Relaxed crystal structures

YNi2F7 (I4122), relaxed in r2SCAN+U:
{"group": "I4_122", "cell": {"a": 6.658, "c": 9.63}, "sites": [["Y", "4a", 0, 0, 0], ["Ni", "8f", 0.4895, 0.25, 0.125], ["F", "4b", 0, 0, 0.5], ["F", "8f", 0.7826, 0.25, 0.125], ["F", "16g", 0.1219, 0.1288, 0.214]]}

YNi2F7 (Pnma), relaxed in r2SCAN+U:
{"group": "Pnma", "cell": {"a": 5.785, "b": 17.196, "c": 4.736}, "sites": [["Y", "4c", 0.5626, 0.25, 0.4722], ["Ni", "8d", 0.3463, 0.0721, -0.015], ["F", "8d", 0.1412, 0.0327, 0.3122], ["F", "8d", 0.549, 0.1186, 0.6726], ["F", "8d", 0.3596, 0.1755, 0.1683], ["F", "4c", 0.7105, 0.25, 0.8872]]}

YNi2F7 (P21/c), relaxed in r2SCAN+U:
{"group": "P2_1/c", "cell": {"a": 34.255, "b": 4.642, "c": 5.874, "beta": 93.78}, "sites": [["Y", "4e", 0.3466, 0.4633, 0.8088], ["Y", "4e", 0.4489, 0.5433, 0.1122], ["Ni", "4e", 0.0367, 0, 0.3654], ["Ni", "4e", 0.1102, -0.0004, 0.096], ["Ni", "4e", 0.1836, 0.0019, 0.8267], ["Ni", "4e", 0.2567, 0.9854, 0.5552], ["F", "4e", 0.015, 0.2986, 0.1387], ["F", "4e", 0.0885, 0.2994, 0.8698], ["F", "4e", 0.162, 0.3002, 0.6013], ["F", "4e", 0.2361, 0.3089, 0.3361], ["F", "4e", 0.0585, 0.7012, 0.5919], ["F", "4e", 0.1318, 0.6994, 0.3215], ["F", "4e", 0.2047, 0.7005, 0.051], ["F", "4e", 0.2805, 0.6751, 0.7714], ["F", "4e", 0.3088, 0.1674, 0.5889], ["F", "4e", 0.3473, 0.8908, 0.9589], ["F", "4e", 0.3848, 0.1458, 0.623], ["F", "4e", 0.4106, 0.8544, 0.2974], ["F", "4e", 0.4488, 0.1089, 0.962], ["F", "4e", 0.4873, 0.854, 0.3275]]}

YNi2F7 (P21), relaxed in r2SCAN+U:
{"group": "P2_1", "cell": {"a": 32.501, "b": 4.655, "c": 6.173, "beta": 89.26}, "sites": [["Y", "2a", 0.3437, 0.059, 0.1187], ["Y", "2a", 0.34, 0.4772, 0.6185], ["Y", "2a", 0.4471, 0.9695, 0.3885], ["Y", "2a", 0.4472, 0.559, 0.8851], ["Ni", "2a", 0.0358, 0.4695, 0.1226], ["Ni", "2a", 0.0358, 0.4694, 0.6225], ["Ni", "2a", 0.1075, 0.9694, 0.8677], ["Ni", "2a", 0.1075, 0.9693, 0.3677], ["Ni", "2a", 0.1791, 0.4688, 0.1121], ["Ni", "2a", 0.1792, 0.4704, 0.6138], ["Ni", "2a", 0.2513, 0.9759, 0.8558], ["Ni", "2a", 0.2502, 0.9608, 0.3623], ["F", "2a", 0.0078, 0.2716, 0.8745], ["F", "2a", 0.0078, 0.2716, 0.3745], ["F", "2a", 0.0638, 0.6675, 0.8706], ["F", "2a", 0.0638, 0.6675, 0.3707], ["F", "2a", 0.0795, 0.1677, 0.1196], ["F", "2a", 0.0795, 0.1674, 0.6196], ["F", "2a", 0.1353, 0.7707, 0.1154], ["F", "2a", 0.1355, 0.7711, 0.6161], ["F", "2a", 0.1513, 0.2707, 0.8642], ["F", "2a", 0.1512, 0.2708, 0.3656], ["F", "2a", 0.2073, 0.6713, 0.8618], ["F", "2a", 0.2064, 0.6681, 0.3596], ["F", "2a", 0.2232, 0.1721, 0.1128], ["F", "2a", 0.223, 0.1675, 0.6106], ["F", "2a", 0.2815, 0.8104, 0.1018], ["F", "2a", 0.2778, 0.7445, 0.6058], ["F", "2a", 0.2977, 0.2804, 0.876], ["F", "2a", 0.2997, 0.2136, 0.385], ["F", "2a", 0.3458, 0.6419, 0.2883], ["F", "2a", 0.3463, 0.8785, 0.7918], ["F", "2a", 0.3793, 0.3774, 0.9163], ["F", "2a", 0.3798, 0.1535, 0.4245], ["F", "2a", 0.4088, 0.6483, 0.587], ["F", "2a", 0.4091, 0.8781, 0.0891], ["F", "2a", 0.4462, 0.3955, 0.2209], ["F", "2a", 0.4466, 0.1265, 0.7261], ["F", "2a", 0.4873, 0.6591, 0.5865], ["F", "2a", 0.4872, 0.8663, 0.0893]]}

YNi2F7 (P212121), relaxed in r2SCAN+U:
{"group": "P2_12_12_1", "cell": {"a": 7.128, "b": 7.347, "c": 8.734}, "sites": [["Y", "4a", 0.0973, 0.7676, 0.1002], ["Ni", "4a", 0.6144, -0.0638, 0.2566], ["Ni", "4a", 0.1466, 0.2159, 0.0079], ["F", "4a", 0.0946, 0.7796, 0.5949], ["F", "4a", 0.7879, 0.825, 0.1071], ["F", "4a", 0.1592, 0.4623, 0.1053], ["F", "4a", 0.2641, 0.6827, 0.3103], ["F", "4a", 0.9168, 0.5651, 0.3084], ["F", "4a", 0.0824, 0.9748, 0.905], ["F", "4a", 0.9243, 0.636, 0.9039]]}

YNi2F7 (P212121), relaxed in r2SCAN+U:
{"group": "P2_12_12_1", "cell": {"a": 6.25, "b": 16.139, "c": 4.885}, "sites": [["Y", "4a", 0.1257, 0.2597, 0.787], ["Ni", "4a", 0.8733, 0.0685, 0.7148], ["Ni", "4a", 0.3768, 0.0692, 0.7127], ["F", "4a", 0.1268, 0.0177, 0.9235], ["F", "4a", 0.6237, 0.0191, 0.9201], ["F", "4a", 0.1235, 0.127, 0.5578], ["F", "4a", 0.6265, 0.1195, 0.4963], ["F", "4a", 0.8758, 0.1678, -0.022], ["F", "4a", 0.3761, 0.1684, 0.9752], ["F", "4a", 0.3732, 0.2494, 0.4965]]}
